Relaxed structures from a DFT study of a free-standing 1.2 nm thick (110) film of CoAl (Pm-3m); 6 atomic layers, with 8.9 H atoms/nm² adsorbed in an ordered layer on the top face

They can include metastable forms, forms that only their symmetry keeps from distorting, and reference structures, such as a clean host or a free molecule. Many lattices were held, and may come from another functional.

A film (6 Al, 6 Co and 1 H atoms), relaxed in PBEsol:
13
Lattice="2.8232 0 0 0 3.9926 0 0 0 25" pbc="T T F"
Al 1.418 0.007 7.392
Co 0.007 2.003 7.586
Co 0.005 0.005 9.508
Al 1.417 2.001 9.493
Al 1.414 0.001 11.481
Co 0.002 1.997 11.5
Al 1.412 1.994 13.499
Co 0 3.99 13.476
Co 2.822 1.991 15.483
Al 1.409 3.987 15.476
Co 2.814 3.974 17.391
Al 1.409 1.977 17.629
H 2.768 0.033 18.881

A film (6 Al, 6 Co and 1 H atoms), relaxed in PBEsol:
13
Lattice="2.8232 0 0 0 3.9926 0 0 0 25" pbc="T T F"
Al 1.407 3.828 7.436
Co 2.818 1.831 7.634
Al 1.407 1.831 9.541
Co 2.818 3.828 9.555
Co 2.818 1.831 11.547
Al 1.407 3.828 11.529
Al 1.407 1.831 13.541
Co 2.818 3.828 13.531
Co 2.818 1.831 15.53
Al 1.407 3.828 15.527
Co 2.818 3.828 17.505
Al 1.407 1.831 17.59
H 1.407 3.828 18.472

A film (6 Al, 6 Co and 1 H atoms), relaxed in PBEsol:
13
Lattice="2.8232 0 0 0 3.9926 0 0 0 25" pbc="T T F"
Al 1.408 3.895 7.348
Co 2.82 1.899 7.542
Al 1.408 1.892 9.448
Co 2.82 3.889 9.464
Al 1.408 3.884 11.438
Co 2.82 1.888 11.454
Co 2.82 3.879 13.434
Al 1.408 1.885 13.452
Co 2.82 1.872 15.434
Al 1.408 3.878 15.434
Co 2.82 3.958 17.341
Al 1.408 1.969 17.55
H 2.82 3.145 18.643
